Relaxed structures from a DFT study of one added water molecule (whole or as two hydroxyls) in amorphous In-Zn oxide (In:Zn = 1:5)

They can include metastable forms and reference structures, such as a clean host or a free molecule. Learned potentials proposed many of the starting structures, and made any amorphous part.

A periodic cell (H2In12O79Zn60), relaxed in r2SCAN:
153
Lattice="12.2209 0 0 0 12.2209 0 0 0 12.2209" pbc="T T T"
Zn 7.684 1.126 0.038
O 5.315 6.773 0.027
In 4.95 11.633 0.183
Zn 3.553 5.892 0.312
O 5.671 1.724 0.412
Zn 10.453 6.088 0.484
O 2.98 3.99 0.633
Zn 6.642 5.444 0.594
O 0.408 10.235 0.591
Zn 3.633 2.164 0.693
O 0.124 5.621 0.676
O 11.941 0.711 0.758
Zn 1.502 11.869 0.788
Zn 10.277 1.924 0.863
In 10.723 11.156 0.866
O 10.422 7.992 1.027
Zn 0.276 3.682 1.094
O 9.138 0.257 1.164
O 8.505 5.827 1.216
Zn 1.246 8.507 1.153
In 4.97 8.53 1.2
O 7.089 9.136 1.203
O 3.057 7.6 1.39
Zn 8.476 7.825 1.522
O 5.531 4.731 2.001
O 8.025 2.776 2.129
O 10.78 3.262 2.139
O 4.914 10.604 2.061
In 5.976 2.757 2.36
Zn 3.015 4.256 2.608
Zn 9.126 4.465 2.605
O 3.845 2.398 2.66
Zn 0.251 5.831 2.666
O 2.016 11.844 2.691
Zn 8.615 1.042 2.841
O 1.083 4.075 2.938
O 0.677 7.785 2.908
Zn 6.676 10.187 2.863
O 10.879 10.536 2.94
O 5.617 7.704 3.241
Zn 2.603 7.528 3.349
In 10.857 8.233 3.258
O 10.688 6.064 3.448
O 8.79 8.698 3.361
Zn 3.519 10.841 3.384
Zn 5.204 5.841 3.525
Zn 0.248 11.531 3.53
O 7.506 11.803 3.459
O 3.21 5.784 3.815
Zn 9.131 10.701 3.825
Zn 11.26 2.42 3.898
In 2.623 1.359 3.979
O 0.539 1.202 4.281
Zn 7.304 7.964 4.322
O 3.026 9.192 4.296
O 9.631 1.412 4.445
O 6.266 2.173 4.386
O 8.562 4.562 4.575
Zn 6.102 0.206 4.686
O 4.08 12.205 4.764
Zn 8.126 2.702 4.855
Zn 1.164 4.08 4.923
Zn 4.805 8.688 4.922
O 6.44 9.713 4.886
O 5.345 4.928 5.248
Zn 10.376 5.197 5.161
O 2.791 3.023 5.37
Zn 4.828 3.077 5.41
O 0.45 10.848 5.373
O 11.518 3.64 5.464
O 10.896 8.259 5.495
O 9.31 10.903 5.737
Zn 7.152 5.178 5.835
Zn 3.461 5.679 5.841
Zn 1.899 9.708 5.799
O 1.251 5.739 5.961
O 7.483 7.106 6.03
Zn 0.177 7.237 6.003
Zn 0.823 0.435 6.105
Zn 11.058 10.084 6.247
O 4.231 7.456 6.307
In 9.469 0.591 6.512
Zn 9.318 7.563 6.61
O 6.348 12.104 6.591
O 8.417 2.306 6.782
In 7.446 10.335 6.777
In 4.297 12.213 7.026
O 11.431 1.01 7.054
O 10.142 5.827 7.112
O 2.338 0.794 7.247
O 4.849 2.168 7.167
O 1.283 8.343 7.183
O 3.228 10.311 7.206
Zn 11.62 2.928 7.276
Zn 5.923 7.327 7.271
Zn 9.123 4.106 7.593
O 7.224 4.397 7.647
Zn 6.677 2.442 7.725
In 2.896 2.797 7.741
O 3.173 4.941 7.689
Zn 3.205 8.301 7.705
O 8.975 9.087 7.79
Zn 1.192 5.268 7.87
O 6.106 9.188 7.91
H 2.676 10.503 8.013
O 11.525 10.635 8.044
O 0.946 3.346 8.359
O 8.404 11.742 8.45
Zn 12.197 0.184 8.646
Zn 0.365 9.105 8.739
O 10.293 3.195 8.815
O 5.596 6.378 8.951
Zn 7.69 8.378 9.046
Zn 3.747 5.965 9.199
In 10.373 6.519 9.282
O 4.743 11.832 9.254
Zn 7.051 5.223 9.372
O 0.119 5.798 9.38
In 9.905 10.543 9.375
Zn 6.729 12.211 9.44
O 8.358 6.648 9.46
O 3.759 8.157 9.532
Zn 5.055 9.886 9.512
O 1.831 10.159 9.495
O 7.112 1.902 9.572
Zn 9.266 1.677 9.698
O 11.013 8.488 9.726
H 1.54 11.065 9.809
O 1.323 0.386 9.985
O 10.699 0.374 10.013
O 3.784 2.57 10.038
Zn 11.671 3.941 10.023
Zn 3.207 0.645 10.091
Zn 5.507 7.536 10.522
O 6.691 9.081 10.504
Zn 5.694 2.721 10.716
O 2.731 5.544 10.743
Zn 2.37 3.61 10.938
Zn 2.604 9.035 10.896
O 10.243 5.154 10.997
Zn 12.199 1.185 11.103
O 6.775 4.36 11.125
Zn 0.926 6.189 11.164
O 0.514 3.078 11.423
Zn 8.683 4.158 11.358
O 1.034 8.062 11.484
O 9.691 10.168 11.484
O 6.832 11.758 11.462
O 9.094 2.318 11.585
Zn 11.354 8.764 11.641
O 4.23 9.766 11.715
Zn 7.755 10.038 11.813
O 3.123 0.443 12.187

A periodic cell (H2In12O79Zn60), relaxed in HSE06:
153
Lattice="12.2209 0 0 0 12.2209 0 0 0 12.2209" pbc="T T T"
O 5.311 6.781 0.026
Zn 7.671 1.145 0.073
In 4.925 11.586 0.187
Zn 3.55 5.892 0.309
O 5.675 1.77 0.421
Zn 10.453 6.097 0.481
O 2.977 3.984 0.631
Zn 6.627 5.442 0.583
O 0.388 10.225 0.592
O 11.936 0.697 0.74
Zn 3.657 2.16 0.692
O 0.123 5.63 0.669
Zn 1.493 11.861 0.792
Zn 10.277 1.91 0.859
In 10.719 11.153 0.873
O 10.423 7.994 1.029
Zn 0.272 3.697 1.082
O 9.146 0.255 1.167
O 8.504 5.809 1.205
Zn 1.243 8.492 1.155
In 4.965 8.512 1.223
O 7.084 9.116 1.199
O 3.058 7.587 1.405
Zn 8.484 7.818 1.525
O 5.538 4.732 2.007
O 8.008 2.754 2.131
O 10.777 3.263 2.12
O 4.916 10.595 2.07
In 5.968 2.769 2.364
Zn 2.996 4.242 2.609
Zn 9.107 4.445 2.596
O 3.842 2.395 2.663
Zn 0.237 5.834 2.659
O 2.012 11.84 2.69
Zn 8.601 1.023 2.84
O 1.068 4.077 2.941
O 0.671 7.787 2.913
Zn 6.673 10.17 2.864
O 10.876 10.534 2.939
O 5.617 7.706 3.251
In 10.857 8.229 3.259
Zn 2.599 7.528 3.354
O 8.794 8.685 3.363
Zn 3.515 10.842 3.383
Zn 5.187 5.842 3.524
O 10.689 6.076 3.456
Zn 0.25 11.525 3.543
O 7.514 11.78 3.464
O 3.201 5.777 3.816
Zn 9.13 10.672 3.842
Zn 11.284 2.435 3.881
In 2.628 1.356 3.971
O 0.558 1.204 4.278
Zn 7.307 7.968 4.338
O 3.03 9.195 4.303
O 9.645 1.427 4.418
O 6.266 2.162 4.372
O 8.56 4.551 4.57
Zn 6.1 0.195 4.683
Zn 8.122 2.697 4.847
O 4.068 12.211 4.762
Zn 1.169 4.087 4.928
Zn 4.81 8.696 4.929
O 6.457 9.71 4.898
O 5.346 4.919 5.242
Zn 10.373 5.183 5.153
O 2.792 3.014 5.362
Zn 4.832 3.069 5.406
O 0.448 10.855 5.387
O 11.522 3.634 5.466
O 10.895 8.263 5.487
O 9.317 10.931 5.75
Zn 7.149 5.167 5.837
Zn 3.468 5.678 5.842
Zn 1.905 9.725 5.803
O 1.244 5.743 5.968
O 7.482 7.086 6.029
Zn 0.178 7.248 6.01
Zn 0.839 0.443 6.104
O 4.229 7.456 6.308
Zn 11.054 10.077 6.261
In 9.521 0.623 6.441
Zn 9.312 7.557 6.612
O 6.33 12.097 6.584
O 8.428 2.284 6.771
In 7.463 10.364 6.8
In 4.299 0.003 7.026
O 11.448 1.01 7.052
O 10.151 5.828 7.109
O 2.356 0.802 7.245
O 4.853 2.17 7.168
O 1.274 8.36 7.181
O 3.235 10.322 7.211
Zn 11.637 2.927 7.284
Zn 5.921 7.326 7.266
Zn 9.128 4.109 7.59
O 7.232 4.377 7.647
Zn 6.691 2.42 7.73
In 2.905 2.8 7.722
O 3.181 4.936 7.691
Zn 3.192 8.304 7.691
O 8.986 9.09 7.777
Zn 1.199 5.257 7.872
O 6.127 9.183 7.878
H 2.686 10.506 8.016
O 11.507 10.633 8.06
O 0.971 3.341 8.347
O 8.355 11.687 8.492
Zn 12.182 0.175 8.656
Zn 0.361 9.119 8.747
O 10.297 3.197 8.807
O 5.605 6.401 8.966
Zn 7.696 8.39 9.037
Zn 3.775 5.942 9.204
In 10.377 6.532 9.281
O 4.738 11.825 9.255
Zn 7.058 5.243 9.358
O 0.111 5.798 9.373
O 8.372 6.659 9.424
Zn 5.055 9.881 9.43
In 9.893 10.555 9.382
O 3.773 8.18 9.512
O 1.834 10.165 9.49
Zn 6.72 12.202 9.491
O 7.11 1.892 9.58
Zn 9.258 1.691 9.704
O 11.011 8.486 9.735
H 1.55 11.068 9.802
O 1.321 0.372 9.988
O 10.686 0.382 10.004
O 3.784 2.571 10.049
Zn 11.651 3.959 10.027
Zn 3.205 0.654 10.095
Zn 5.497 7.576 10.534
O 6.683 9.116 10.476
Zn 5.702 2.73 10.727
O 2.733 5.55 10.738
Zn 2.366 3.617 10.936
Zn 2.614 9.036 10.881
O 10.232 5.177 10.987
Zn 12.199 1.185 11.091
O 6.787 4.375 11.11
Zn 0.927 6.203 11.149
O 0.502 3.083 11.411
Zn 8.687 4.165 11.386
O 1.045 8.068 11.483
O 9.684 10.184 11.486
O 6.801 11.768 11.518
O 9.087 2.324 11.592
Zn 11.364 8.784 11.644
O 4.213 9.727 11.767
Zn 7.739 10.044 11.815
O 3.138 0.427 12.195
